Relaxed structures: P42/mnm MgF2(110) on Ibam Ba2ZnBi2(011)

3 cells of MgF2(110) on 1 of Ba2ZnBi2(011), with [1-1-1] along [100]; the film is strained by +2.6% and −3.0% in the plane and +0.9% along its normal. The learned potential PET-MAD placed the film on the substrate, for up to three pairs of terminations. DFT then relaxed up to 6 Å on each side of the interface, with the rest of the substrate held and the rest of the film rigid, and the same atoms of each slab alone.

The interface (14 Ba, 14 Bi, 72 F, 36 Mg and 7 Zn atoms), relaxed in r2SCAN+rVV10:
143
Lattice="7.3039 0 0 3.6519 8.0205 0 0 0 56" pbc="T T F"
Bi 5.774 3.57 7.152
Ba 2.049 3.304 7.447
Zn 6.791 5.756 8.165
Ba 5.768 0.446 8.884
Bi 2.145 0.104 9.014
Bi 8.78 5.234 10.351
Ba 5.037 4.831 10.648
Zn 7.271 7.41 11.313
Ba 1.513 1.924 12.067
Bi 5.179 1.633 12.211
Bi 5.776 6.742 13.646
Ba 9.443 6.451 13.79
Zn 3.652 0.962 14.519
Ba 5.791 3.493 15.248
Bi 2.124 3.202 15.392
Bi 5.179 0.29 16.827
Ba 5.165 8.02 16.971
Zn 3.652 2.53 17.7
Ba 8.817 5.062 18.43
Bi 5.179 4.77 18.573
Bi 2.124 1.859 20.009
Ba 5.791 1.568 20.152
Zn 3.652 4.099 20.882
Ba 5.791 6.63 21.611
Bi 9.428 6.339 21.754
Bi 5.206 3.48 23.174
Ba 1.492 3.184 23.331
Zn 3.708 5.639 24.146
Ba 5.058 0.277 24.608
Bi 5.124 7.875 24.997
Bi 9.57 5.021 26.438
Ba 5.983 4.976 27.009
Zn 10.498 7.407 27.166
Ba 2.011 1.824 27.751
Bi 5.563 1.554 27.945
F 6.827 5.524 29.681
F 2.027 0.273 29.84
F 8.274 2.882 29.873
Mg 5.147 1.562 30.937
F 3.323 2.387 31.04
Mg 7.539 4.249 30.984
F 9.424 5.069 30.963
F 4.45 6.088 30.957
Mg 6.347 6.901 30.978
F 8.2 7.681 31.04
F 5.676 3.473 31.091
Mg 9.987 6.932 31.142
F 6.943 0.745 31.217
Mg 1.458 1.556 31.194
Mg 3.887 4.233 31.207
F 6.949 5.58 32.341
F 2.106 0.171 32.41
F 8.173 2.968 32.419
F 5.092 1.56 33.036
F 3.873 4.247 33.113
F 9.984 6.869 33.088
Mg 6.942 5.57 34.347
Mg 2.079 0.214 34.38
Mg 5.719 0.23 34.356
F 7.563 1.018 34.359
F 2.664 2.097 34.372
Mg 4.508 2.881 34.378
Mg 8.152 2.903 34.383
F 6.335 3.696 34.374
F 8.751 4.779 34.396
Mg 3.283 5.571 34.425
F 5.127 6.359 34.381
F 7.546 7.441 34.383
F 5.115 1.558 35.687
F 3.898 4.232 35.687
F 9.985 6.905 35.687
F 2.078 0.225 36.36
F 8.164 2.898 36.36
F 6.947 5.572 36.36
F 6.933 0.759 37.66
Mg 1.466 1.56 37.659
Mg 5.117 1.56 37.659
F 3.303 2.36 37.658
F 5.716 3.433 37.66
Mg 3.9 4.233 37.659
Mg 7.552 4.233 37.659
F 9.389 5.033 37.658
F 4.498 6.106 37.66
Mg 6.335 6.907 37.659
Mg 9.986 6.907 37.659
F 8.172 7.706 37.658
F 2.072 0.221 38.958
F 8.159 2.895 38.958
F 6.941 5.568 38.958
F 5.121 1.561 39.631
F 3.904 4.235 39.631
F 9.99 6.908 39.631
Mg 2.074 0.223 40.93
Mg 5.726 0.223 40.93
F 7.563 1.023 40.929
F 2.672 2.096 40.931
Mg 4.509 2.896 40.93
Mg 8.161 2.897 40.93
F 6.346 3.696 40.929
F 8.759 4.769 40.931
Mg 3.292 5.57 40.93
Mg 6.943 5.57 40.93
F 5.129 6.37 40.929
F 7.542 7.443 40.931
F 5.115 1.558 42.229
F 3.898 4.232 42.229
F 9.985 6.905 42.229
F 2.078 0.225 42.902
F 8.164 2.898 42.902
F 6.947 5.572 42.902
F 6.941 0.767 44.218
Mg 1.469 1.561 44.172
F 3.302 2.357 44.222
F 5.723 3.441 44.218
Mg 7.555 4.235 44.172
F 9.388 5.03 44.222
F 4.506 6.114 44.218
Mg 6.338 6.908 44.172
F 8.171 7.704 44.222
Mg 5.12 1.562 44.252
Mg 3.902 4.236 44.252
Mg 9.989 6.909 44.252
F 2.073 0.221 45.483
F 8.159 2.895 45.483
F 6.942 5.568 45.483
F 5.12 1.563 46.233
F 3.903 4.237 46.233
F 9.989 6.91 46.233
Mg 2.075 0.224 47.396
Mg 8.162 2.897 47.396
Mg 6.944 5.571 47.396
Mg 5.727 0.227 47.643
F 7.625 1.045 47.608
F 2.616 2.076 47.612
Mg 4.51 2.9 47.643
F 6.408 3.719 47.608
F 8.702 4.749 47.612
Mg 3.293 5.574 47.643
F 5.191 6.392 47.608
F 7.485 7.423 47.612
F 5.119 1.564 48.821
F 3.902 4.237 48.821
F 9.988 6.911 48.821

The strained slab of P42/mnm MgF2(110) alone (72 F and 36 Mg atoms), relaxed in r2SCAN+rVV10:
108
Lattice="7.3039 0 0 3.6519 8.0205 0 0 0 33.6" pbc="T T F"
F 2.082 0.218 7.277
F 8.169 2.891 7.277
F 6.951 5.565 7.277
Mg 1.473 1.554 8.44
Mg 7.559 4.227 8.44
Mg 6.342 6.901 8.44
F 6.88 0.731 8.492
F 3.37 2.376 8.494
F 5.662 3.405 8.492
F 9.456 5.049 8.494
F 4.445 6.078 8.492
F 8.239 7.723 8.494
Mg 5.125 1.554 8.691
Mg 3.907 4.227 8.691
Mg 9.994 6.901 8.691
F 2.081 0.217 9.864
F 8.167 2.89 9.864
F 6.95 5.564 9.864
F 5.126 1.554 10.61
F 3.909 4.227 10.61
F 9.995 6.901 10.61
Mg 2.083 0.217 11.841
Mg 8.169 2.89 11.841
Mg 6.952 5.564 11.841
Mg 5.734 0.217 11.919
F 7.567 1.011 11.883
F 2.684 2.096 11.878
Mg 4.517 2.89 11.919
F 6.35 3.685 11.883
F 8.771 4.77 11.878
Mg 3.3 5.564 11.919
F 5.132 6.358 11.882
F 7.554 7.443 11.878
F 5.124 1.552 13.192
F 3.907 4.226 13.192
F 9.993 6.9 13.192
F 2.086 0.219 13.866
F 8.173 2.893 13.866
F 6.955 5.566 13.866
F 6.941 0.753 15.165
Mg 1.474 1.554 15.165
Mg 5.126 1.554 15.165
F 3.311 2.354 15.163
F 5.724 3.427 15.165
Mg 3.909 4.228 15.165
Mg 7.561 4.228 15.165
F 9.398 5.027 15.163
F 4.507 6.1 15.165
Mg 6.343 6.901 15.165
Mg 9.995 6.901 15.165
F 8.181 7.701 15.163
F 2.081 0.216 16.463
F 8.167 2.889 16.463
F 6.95 5.563 16.463
F 5.129 1.556 17.137
F 3.912 4.229 17.137
F 9.999 6.903 17.137
Mg 2.083 0.218 18.436
Mg 5.735 0.217 18.436
F 7.572 1.017 18.435
F 2.681 2.09 18.437
Mg 4.517 2.891 18.436
Mg 8.169 2.891 18.436
F 6.354 3.691 18.435
F 8.767 4.764 18.437
Mg 3.3 5.564 18.436
Mg 6.952 5.565 18.436
F 5.137 6.364 18.435
F 7.55 7.437 18.437
F 5.124 1.552 19.735
F 3.907 4.226 19.735
F 9.993 6.9 19.735
F 2.086 0.219 20.408
F 8.173 2.893 20.408
F 6.955 5.566 20.408
F 6.949 0.762 21.723
Mg 1.477 1.556 21.678
F 3.31 2.351 21.727
F 5.732 3.435 21.723
Mg 7.564 4.229 21.678
F 9.397 5.025 21.727
F 4.515 6.109 21.723
Mg 6.346 6.903 21.678
F 8.18 7.698 21.727
Mg 5.128 1.557 21.758
Mg 3.911 4.23 21.758
Mg 9.998 6.904 21.758
F 2.081 0.216 22.989
F 8.168 2.889 22.989
F 6.95 5.563 22.989
F 5.129 1.558 23.739
F 3.911 4.231 23.739
F 9.998 6.905 23.739
Mg 2.084 0.218 24.902
Mg 8.17 2.892 24.902
Mg 6.953 5.565 24.902
Mg 5.736 0.221 25.149
F 7.634 1.04 25.114
F 2.624 2.07 25.118
Mg 4.519 2.895 25.149
F 6.416 3.713 25.114
F 8.711 4.744 25.118
Mg 3.301 5.568 25.149
F 5.199 6.386 25.114
F 7.493 7.417 25.118
F 5.128 1.558 26.327
F 3.91 4.232 26.327
F 9.997 6.905 26.327
